Relaxed structures: amorphous Si81La14Al5 oxynitride with 56% N

A learned potential made each cell by melting and quenching, and DFT then relaxed it at 0 K.

A cell of the glass, with its volume free (Al2La6N34O27Si33), relaxed in r2SCAN+rVV10:
102
Lattice="10.8107 0 0 0 10.8107 0 0 0 10.8107" pbc="T T T"
O 3.98 1.322 0.268
Si 6.198 9.51 0.418
Si 1.676 4.303 0.491
Si 1.143 1.554 0.944
N 10.146 1.643 1.227
O 6.091 8.049 1.213
O 2.594 8.156 1.19
N 2.135 2.879 1.441
N 4.966 3.586 1.433
O 1.745 5.64 1.439
Si 3.81 2.341 1.535
O 7.885 3.193 1.514
Si 5.766 6.487 1.486
La 9.408 5.738 1.638
N 9.216 9.825 1.607
N 1.343 10.786 1.559
N 6.372 10.567 1.709
Si 2.724 6.81 2.047
Si 6.526 3.856 2.249
Si 10.573 10.716 2.192
N 6.968 5.526 2.262
N 4.296 6.32 2.292
Si 9.032 2.388 2.391
La 3.94 9.805 2.406
Si 7.818 10.383 2.549
O 8.291 1.091 3.054
N 4.021 1.594 3.059
N 9.761 3.525 3.411
O 2.187 7.029 3.573
N 9.941 6.953 3.661
N 6.321 3.191 3.782
O 10.485 10.731 3.786
N 7.775 9.264 3.899
O 5.061 9.101 4.147
Si 2.811 1.568 4.333
Si 5.347 1.936 4.278
La 3.88 5.144 4.291
O 1.348 2.228 4.372
Si 8.833 7.958 4.408
O 2.707 10.743 4.45
O 1.171 4.759 4.465
Al 0.755 6.489 4.456
Si 0.197 3.434 4.627
Si 6.343 9.647 4.918
N 6.249 0.628 5.052
La 8.018 4.481 5.207
N 3.997 2.327 5.386
O 7.857 6.98 5.459
Al 10.089 10.527 5.471
O 5.806 5.032 5.604
N 9.452 8.73 5.916
Si 2.455 10.187 5.994
N 10.178 3.383 6.125
Si 7.316 1.228 6.244
N 1.084 7.015 6.195
N 0.857 9.84 6.155
N 8.938 0.91 6.364
O 3.57 9.202 6.487
N 6.648 9.174 6.543
Si 0.228 8.386 6.613
N 3.888 6.343 6.675
Si 7.957 8.163 6.677
O 2.605 0.819 6.77
N 6.913 2.629 7.044
Si 5.114 5.276 7.019
Si 3.732 1.991 7.074
Si 9.867 2.166 7.24
Si 2.311 6.563 7.298
O 0.281 1.153 7.659
N 4.417 3.796 7.656
O 1.884 5.06 7.862
O 2.418 2.581 8.13
O 6.344 5.711 8.07
La 4.822 8.425 8.084
O 8.247 7.568 8.151
O 10.732 8.281 8.226
N 4.788 1.31 8.347
Si 5.786 2.706 8.287
O 10.06 5.71 8.534
Si 1.588 1.155 8.608
Si 2.935 4.095 8.555
O 2.528 7.522 8.612
N 9.456 2.74 8.939
Si 9.656 7.259 8.945
N 2.581 10.712 9.138
Si 9.789 4.386 9.502
Si 6.74 5.127 9.586
Si 4.102 0.361 9.717
N 6.043 3.559 9.713
O 9.642 10.731 9.914
N 0.897 1.668 10.079
O 8.298 5.071 10.059
Si 10.021 1.523 10.151
N 3.128 4.33 10.211
La 1.474 8.905 10.166
N 4.845 9.748 10.24
O 7.496 9.364 10.252
N 9.75 7.851 10.531
Si 4.798 4.313 10.719
N 5.615 5.841 10.661
N 0.067 4.405 10.778
Si 9.032 9.396 10.769

A cell of the glass, with its volume free (Al2La6N34O27Si33), relaxed in r2SCAN+rVV10:
102
Lattice="10.7692 0 0 0 10.7692 0 0 0 10.7692" pbc="T T T"
O 7.499 2.548 0.113
Si 6.916 6.497 0.108
La 3.062 8.766 0.088
N 9.475 0.738 0.24
O 0.5 4.79 0.173
O 2.656 2.226 0.257
O 7.449 5.076 0.625
Si 5.068 0.545 0.776
Si 10.044 10.024 0.84
N 6.724 0.014 0.904
O 9.574 6.714 0.891
O 4.656 4.688 1.166
N 6.786 7.75 1.241
Si 7.809 3.65 1.29
N 0.869 9.871 1.407
O 4.924 2.027 1.533
Si 10.327 5.181 1.468
N 3.907 10.38 1.461
Si 7.14 9.371 1.722
N 9.458 3.688 1.762
Si 5.127 3.495 2.214
N 8.893 9.486 2.167
O 2.57 7.951 2.31
La 2.719 1.419 2.571
N 6.789 3.434 2.64
La 2.832 5.655 2.649
Al 9.594 7.545 2.612
Si 1.527 9.094 2.775
N 0.119 5.911 2.857
Si 6.542 7.329 2.884
O 9.898 1.079 3.083
O 0.864 2.969 3.11
Si 10.052 2.745 3.207
O 5.258 6.47 3.296
N 6.338 9.064 3.26
N 8.081 6.797 3.403
N 3.994 3.605 3.457
Si 8.845 10.703 3.547
N 0.329 8.303 3.715
N 7.312 0.751 3.756
O 2.223 10.124 3.891
Si 7.229 2.486 4.035
Si 6.08 10.394 4.264
Si 0.549 6.501 4.416
N 8.85 3.011 4.457
N 4.562 0.364 4.668
N 2.025 6.109 5.03
N 9.179 9.825 5.01
Si 4.405 3.675 5.105
Si 8.391 6.588 5.054
N 5.992 2.74 5.219
Si 10.438 8.673 5.251
Si 3.102 10.289 5.3
N 9.98 6.996 5.426
O 7.772 5.202 5.622
La 5.061 7.18 5.557
O 7.529 7.777 5.775
O 6.581 10.029 5.815
Si 5.066 1.465 5.934
Si 8.726 3.861 5.954
N 3.707 2.446 6.107
N 4.34 5.009 6.102
N 3.689 8.988 6.09
Si 7.975 9.302 6.113
N 2.031 0.362 6.398
O 10.123 4.558 6.35
O 0.573 8.982 6.525
O 1.104 2.876 6.585
Al 2.69 5.736 6.759
Si 2.347 1.936 6.919
O 7.988 3.125 7.147
O 5.484 0.88 7.376
Si 0.36 4.005 7.495
O 6.22 6.57 7.475
O 8.605 9.247 7.588
Si 1.193 10.094 7.555
O 3.513 7.052 7.71
Si 3.593 8.688 7.739
La 6.104 4.239 7.751
N 1.533 5.07 8.109
O 10.616 0.028 8.325
O 2.534 1.901 8.559
N 5.313 9.023 8.601
N 2.342 9.438 8.606
Si 5.848 0.008 8.723
O 10.313 3.351 8.709
Si 6.18 7.45 8.793
Si 9.124 10.168 8.867
N 7.583 0.255 9.124
N 4.375 3.779 9.437
O 0.072 6.824 9.459
N 7.825 7.118 9.556
Si 3.687 2.261 9.721
Si 1.31 5.721 9.686
N 4.876 0.926 9.859
N 5.449 6.381 10.008
Si 9.451 7.421 10.06
N 9.592 9.098 10.188
La 0.396 2.259 10.334
Si 4.198 5.196 10.352
N 2.732 6.063 10.56
Si 7.834 0.949 10.695

A cell of the glass, with its volume free (Al2La5N33O25Si32), relaxed in r2SCAN+rVV10:
97
Lattice="10.584 0 0 0 10.584 0 0 0 10.584" pbc="T T T"
N 6.124 8.585 0.02
Si 5.018 2.48 0.145
N 7.215 0.409 0.165
N 9.36 2.9 0.219
N 7.331 5.838 0.229
Si 1.842 8.145 0.298
N 4.003 3.951 0.462
N 1.579 6.536 0.526
O 3.342 8.882 0.453
Si 9.44 9.066 0.463
O 1.951 2.117 0.717
Si 9.002 6.162 0.721
N 0.607 9.209 0.729
Si 6.861 7.346 1.006
Al 0.286 2.63 1.289
N 8.566 7.753 1.254
Si 6.299 0.158 1.614
N 5.148 1.421 1.594
Si 2.726 3.386 1.551
O 9.28 10.256 1.589
N 1.234 4.154 1.854
Si 0.939 5.782 1.882
O 9.852 5.798 2.102
Si 0.327 10.279 2.131
O 6.257 7.001 2.446
O 0.046 1.357 2.505
O 2.008 10.389 2.461
N 3.542 3.156 3.003
O 1.526 6.849 2.999
N 6.509 9.874 3.012
Si 4.582 1.897 3.189
O 0.032 9.169 3.463
La 5.23 5.063 3.565
La 8.325 7.346 3.849
O 7.616 5.132 3.911
Si 2.564 0.006 3.971
N 4.2 0.432 4.045
Si 1.105 8.035 3.972
O 5.816 2.505 4.137
O 4.031 6.741 4.303
O 2.502 8.848 4.471
Si 5.627 10.118 4.47
La 9.647 1.334 4.69
N 1.489 0.817 4.915
O 0.315 7.275 5.126
Si 3.7 7.86 5.352
N 6.776 0.399 5.527
N 8.05 2.911 5.516
Si 7.948 4.614 5.466
Si 6.551 2.145 5.613
N 4.998 8.92 5.709
O 8.02 8.509 5.911
N 9.239 5.551 5.993
Si 0.199 6.024 6.244
N 1.387 4.752 6.381
N 6.679 5.317 6.355
O 4.086 4.895 6.455
Si 1.57 0.833 6.576
Si 7.662 9.934 6.596
N 2.765 7.31 6.676
O 9.109 0.027 6.916
N 0.104 1.929 6.86
N 5.505 2.717 6.898
Si 5.515 4.456 7.142
Si 2.771 5.592 7.067
O 4.279 0.338 7.186
Si 1.145 3.268 7.306
N 1.58 9.914 7.327
N 2.514 2.155 7.4
Si 5.051 9.528 7.367
Si 1.542 8.272 7.574
N 0.318 6.997 7.671
Si 4.249 1.876 7.759
La 8.297 6.857 7.847
N 6.662 9.652 7.981
Si 9.719 1.087 8.056
O 0.319 3.776 8.647
O 4.329 8.693 8.588
O 8.31 1.652 8.687
N 2.651 5.33 8.746
O 8.143 4.329 8.774
N 5.445 4.862 8.836
O 1.827 8.111 9.221
O 0.077 0.764 9.295
Al 1.046 6.175 9.334
N 4.364 1.683 9.42
N 8.782 8.991 9.497
Si 9.603 4.08 9.568
Si 7.241 9.624 9.636
La 2.262 0.381 9.694
Si 6.831 4.538 9.789
Si 3.991 5.146 9.771
N 9.913 5.704 9.973
Si 4.538 8.177 10.128
Si 7.957 1.946 10.285
O 4.386 6.609 10.448
N 6.644 3.03 10.53

A cell of the glass, with its volume free (Al2La6N34O27Si33), relaxed in r2SCAN+rVV10:
102
Lattice="10.9181 0 0 0 10.9181 0 0 0 10.9181" pbc="T T T"
Si 3.057 3.166 0.04
Si 7.852 0.614 0.213
N 6.309 1.338 0.304
O 7.689 4.968 0.514
N 1.663 9.079 0.625
N 4.011 10.802 0.609
Si 1.466 7.356 0.665
O 1.617 2.909 0.783
Si 3.935 6.219 0.804
O 4.226 2.626 1.079
Si 0.905 1.523 1.239
Si 4.962 1.1 1.296
Si 9.506 7.268 1.392
Si 2.916 9.914 1.507
O 5.215 5.743 1.626
O 0.184 6.947 1.569
O 9.199 8.829 1.591
N 8.668 0.617 1.735
O 2.635 6.678 1.651
N 9.304 3.507 1.776
O 1.863 0.318 2.042
Si 8.22 4.745 2.063
Si 9.287 2.064 2.641
Si 8.905 10.061 2.597
N 0.073 1.702 2.698
N 8.921 6.262 2.672
O 3.356 9.14 2.823
O 5.192 1.095 2.923
O 6.926 4.382 2.998
Si 5.552 5.23 3.15
O 10.416 10.098 3.309
Si 0.707 0.278 3.352
O 4.45 4.1 3.553
O 7.808 9.623 3.672
N 5.608 6.565 4.14
N 8.619 2.016 4.163
Si 9.683 6.484 4.256
Si 4.949 1.027 4.512
O 1.996 3.773 4.52
O 10.898 5.421 4.543
N 1.455 10.742 4.733
O 3.49 1.854 4.841
Si 3.579 3.547 4.768
O 10.274 7.906 4.767
La 3.757 8.394 4.913
Si 6.881 6.899 5.082
O 5.014 10.452 5.06
Si 1.399 5.138 5.24
N 8.365 6.085 5.316
Al 0.157 9.442 5.295
Si 7.74 2.383 5.433
N 2.734 6.185 5.388
N 6.023 1.979 5.482
Al 1.887 1.205 5.818
La 7.387 10.241 5.775
O 9.826 10.565 5.91
O 7.243 3.913 6.153
N 4.243 4.001 6.335
N 6.57 7.979 6.279
N 0.361 2.163 6.414
Si 5.69 3.161 6.746
Si 8.354 5.085 6.735
Si 10.04 1.018 6.768
Si 3.151 5.337 6.83
N 1.138 8.836 6.78
N 8.422 1.667 6.888
N 1.462 4.739 7.009
O 2.721 0.354 7.094
N 9.791 4.701 7.404
Si 0.204 3.571 7.489
Si 2.266 9.747 7.628
O 7.367 5.851 7.832
Si 7.133 7.476 7.816
La 0.025 7.175 7.903
N 3.763 9.028 7.892
N 6.644 0.005 8.238
N 3.701 6.202 8.169
O 10.351 0.459 8.28
N 6.16 2.686 8.294
N 8.444 8.48 8.346
Si 7.472 1.519 8.366
Si 4.383 7.799 8.814
N 6.055 8.111 8.967
Si 7.084 9.535 9.042
La 4.296 0.484 9.083
N 0.055 3.024 9.119
O 1.875 10.26 9.162
Si 10.299 1.526 9.51
O 3.271 2.46 9.553
Si 2.866 6.017 9.653
N 8.537 1.648 9.818
O 10.573 9.096 9.775
N 1.268 6.489 10.027
Si 9.026 8.582 10.047
N 3.907 7.274 10.399
Si 0.839 10.03 10.369
La 6.08 3.696 10.543
N 7.915 9.87 10.487
La 10.109 4.656 10.606
N 9.164 7.031 10.667
N 0.248 0.693 10.816
N 3.468 4.808 10.753

A cell of the glass, with its volume free (Al2La6N34O27Si33), relaxed in r2SCAN+rVV10:
102
Lattice="10.954 0 0 0 10.954 0 0 0 10.954" pbc="T T T"
O 8.351 5.461 0.031
Si 0.051 6.987 0.116
Si 3.085 1.186 0.174
Si 6.746 5.549 0.347
Si 4.719 3.459 0.412
O 2.784 10.552 0.423
Si 7.169 0.106 0.493
Si 9.382 1.05 0.496
N 4.31 8.3 0.635
N 8.778 10.43 0.573
N 1.813 2.134 0.683
Si 5.873 7.726 0.674
N 4.616 1.762 0.846
O 6.997 8.924 0.931
O 1.143 4.653 0.984
Si 8.737 8.809 1.049
Si 3.491 9.515 1.432
N 6.256 6.416 1.732
O 4.542 4.253 1.84
O 0.258 6.905 1.789
La 2.875 6.34 1.855
N 9.694 1.553 2.07
N 6.854 0.569 2.207
Si 5.188 1.016 2.306
O 2.403 8.707 2.318
O 4.377 10.495 2.451
N 8.893 8.087 2.57
La 0.695 2.939 2.819
Si 8.389 1.053 3.066
Si 10.398 7.567 3.055
Si 4.179 3.729 3.341
N 4.634 2.069 3.547
O 2.621 4.161 3.461
O 0.113 8.95 3.743
La 6.822 7.667 3.787
O 7.902 2.3 4.006
N 4.268 7.236 4.114
O 10.698 6.498 4.235
O 5.041 4.543 4.402
N 8.983 10.928 4.408
La 2.864 9.07 4.503
N 2.248 1.254 4.623
N 10 3.941 4.56
Si 10.132 9.709 4.855
Si 3.932 1.459 4.96
Si 8.71 3.102 5.185
Si 4.79 5.99 5.151
O 4.536 10.854 5.228
Si 10.374 5.363 5.373
O 9.127 8.567 5.583
N 6.391 6.278 5.711
Si 8.48 0.61 5.967
Si 1.407 0.775 5.975
N 0.485 10.292 5.957
O 6.633 9.305 6.082
N 6.816 0.94 6.18
O 9.375 1.935 6.215
N 7.386 3.646 6.243
O 3.542 5.544 6.202
O 9.023 5.809 6.195
O 4.652 2.393 6.251
N 1.954 7.897 6.371
Si 5.702 10.624 6.396
N 0.699 5.292 6.528
Si 7.49 5.346 6.571
Si 2.112 6.269 6.639
Si 6.312 2.432 6.802
Si 8.125 9.014 6.843
Si 1.061 9.091 7.227
O 8.774 10.491 7.151
N 2.094 1.399 7.335
N 4.779 10.778 7.808
O 5.213 7.503 7.905
O 10.716 8.534 7.947
La 3.235 3.514 8.018
Si 2.996 0.224 8.188
N 7.435 5.57 8.301
O 2.281 5.919 8.304
N 7.919 8.19 8.27
N 2.162 9.765 8.305
Al 0.594 5.314 8.404
N 6.183 2.24 8.587
Si 6.604 7.095 8.595
Si 5.294 0.782 9.143
Al 9.575 7.946 9.054
La 3.449 7.925 9.242
N 8.883 3.507 9.282
N 0.851 3.668 9.328
Si 8.744 5.239 9.408
N 10.237 6.116 9.38
N 3.627 1.191 9.477
Si 10.391 2.815 9.518
Si 7.286 2.841 9.873
O 10.457 1.402 10.231
N 6.188 6.833 10.222
O 6 10.796 10.291
N 3.45 4.037 10.372
O 1.595 7.134 10.65
N 7.849 1.589 10.81
N 6.284 3.939 10.82
Si 1.851 3.638 10.885
N 9.769 8.113 10.859

A cell of the glass, with its volume free (Al2La5N33O25Si32), relaxed in r2SCAN+rVV10:
97
Lattice="10.7183 0 0 0 10.7183 0 0 0 10.7183" pbc="T T T"
O 2.839 7.057 0.036
O 6.033 1.683 0.12
N 9.568 8.508 0.41
Si 6.183 8.685 0.488
La 9.796 1.937 0.68
O 0.413 6.282 0.722
O 5.393 10.018 0.982
Si 9.691 6.948 1.057
O 1.795 2.719 1.213
Si 1.786 7.093 1.23
O 3.74 1.203 1.286
N 6.11 4.217 1.307
Si 7.835 4.424 1.297
N 8.31 6.056 1.302
Si 5.344 0.863 1.363
N 1.247 8.711 1.722
Si 10.247 9.186 1.812
N 6.637 8.14 2.097
N 9.974 0.019 2.279
Si 2.641 1.761 2.346
N 8.532 3.388 2.413
N 9.674 7.676 2.743
N 2.135 6.429 2.774
Si 7.852 7 2.755
O 3.752 9.103 2.755
N 5.909 1.276 2.882
Si 2.205 9.49 2.919
N 1.86 0.416 3.116
Si 5.272 8.546 3.153
Si 0.158 0.712 3.547
N 0.15 2.407 3.482
O 3.229 2.735 3.461
La 5.583 3.671 3.451
O 4.865 7.008 3.511
Al 0.575 7.201 3.614
Si 9.439 3.217 3.743
Si 3.392 6.437 3.942
N 7.443 6.063 4.064
Si 6.321 0.432 4.248
O 1.406 8.724 4.268
O 5.718 9.592 4.319
O 7.938 0.175 4.402
O 3.826 4.952 4.506
La 1.656 3.848 4.908
O 0.415 6.025 4.869
N 10.536 0.159 5.151
N 9.234 3.924 5.178
Si 8.095 5.164 5.32
N 3.118 7.177 5.424
Si 8.946 10.345 5.552
N 5.932 1.33 5.728
O 8.763 8.716 5.72
Si 2.082 8.376 5.832
N 6.708 4.298 6.112
Al 1.232 0.455 6.332
N 2.676 9.91 6.34
Si 0.017 6.121 6.468
La 4.967 6.206 6.527
Si 5.932 2.863 6.616
N 8.973 6.195 6.573
O 1.509 2.197 6.796
N 0.767 7.735 6.82
Si 8.379 7.766 7.035
N 8.316 0.192 7.087
Si 6.617 0.552 7.191
O 4.461 3.427 7.203
N 0.577 4.719 7.182
N 6.782 7.568 7.518
Si 3.804 9.745 7.651
Si 0.592 3.188 7.84
N 5.524 10.033 7.775
O 6.659 2.072 7.916
N 0.371 10.556 7.863
N 9.837 2.395 8.108
O 3.641 8.13 8.096
Si 0.22 8.735 8.068
Si 9.526 0.754 8.234
La 8.355 4.179 8.21
N 9.338 8.357 8.401
N 3.851 5.613 8.653
Si 6.192 8.613 8.701
Si 4.294 4.027 8.775
O 3.105 10.663 8.813
Si 1.545 10.489 9.205
O 5.847 3.979 9.298
O 1.131 3.348 9.419
O 1.184 8.904 9.433
Si 3.829 7.083 9.46
O 3.574 2.905 9.743
N 9.292 0.214 9.808
Si 8.867 9.299 9.823
N 7.228 9.147 9.95
N 5.235 7.863 9.996
O 1.424 0.969 10.275
Si 2.136 2.489 10.346
N 8.12 3.58 10.51
Si 6.409 3.251 10.655
